Relaxed crystal structures

CuAlSe2 (Pmc21), relaxed in r2SCAN+rVV10:
{"group": "Pmc2_1", "cell": {"a": 3.874, "b": 6.805, "c": 6.481}, "sites": [["Cu", "2a", 0, 0.3255, 0], ["Al", "2b", 0.5, 0.8377, -0.0125], ["Se", "2a", 0, 0.3401, 0.3681], ["Se", "2b", 0.5, 0.8342, 0.3586]]}

CuBSe2 (Pna21), relaxed in r2SCAN+rVV10:
{"group": "Pna2_1", "cell": {"a": 6.115, "b": 7.35, "c": 5.967}, "sites": [["Cu", "4a", 0.087, 0.6251, 0.995], ["B", "4a", 0.0648, 0.1265, -0.0131], ["Se", "4a", 0.0582, 0.1049, 0.3396], ["Se", "4a", 0.1072, 0.6438, 0.3876]]}

CuBS2 (Pmc21), relaxed in r2SCAN+rVV10:
{"group": "Pmc2_1", "cell": {"a": 3.217, "b": 6.188, "c": 5.628}, "sites": [["Cu", "2a", 0, 0.3423, 0], ["B", "2b", 0.5, 0.8588, -0.0127], ["S", "2a", 0, 0.3078, 0.3922], ["S", "2b", 0.5, 0.8676, 0.3344]]}

CuBSe2 (C222), relaxed in r2SCAN+rVV10:
{"group": "C222", "cell": {"a": 5.352, "b": 14.544, "c": 5.162}, "sites": [["Cu", "2a", 0, 0, 0], ["Cu", "4h", 0, 0.1709, 0.5], ["B", "2c", 0.5, 0, 0.5], ["B", "4g", 0, 0.6644, 0], ["Se", "8l", 0.2867, 0.0845, 0.2603], ["Se", "4k", 0.25, 0.25, 0.7994]]}

CuGaO2 (Pna21), relaxed in r2SCAN+rVV10:
{"group": "Pna2_1", "cell": {"a": 5.298, "b": 6.462, "c": 5.415}, "sites": [["Cu", "4a", 0.0506, 0.6689, 0.997], ["Ga", "4a", 0.0856, 0.1209, -0.0536], ["O", "4a", 0.0571, 0.1021, 0.2847], ["O", "4a", 0.077, 0.6333, 0.3585]]}

CuAlPo2 (I-42d), relaxed in r2SCAN+rVV10:
{"group": "I-42d", "cell": {"a": 6.237, "c": 12.382}, "sites": [["Cu", "4a", 0, 0, 0], ["Al", "4b", 0, 0, 0.5], ["Po", "8d", 0.238, 0.25, 0.125]]}
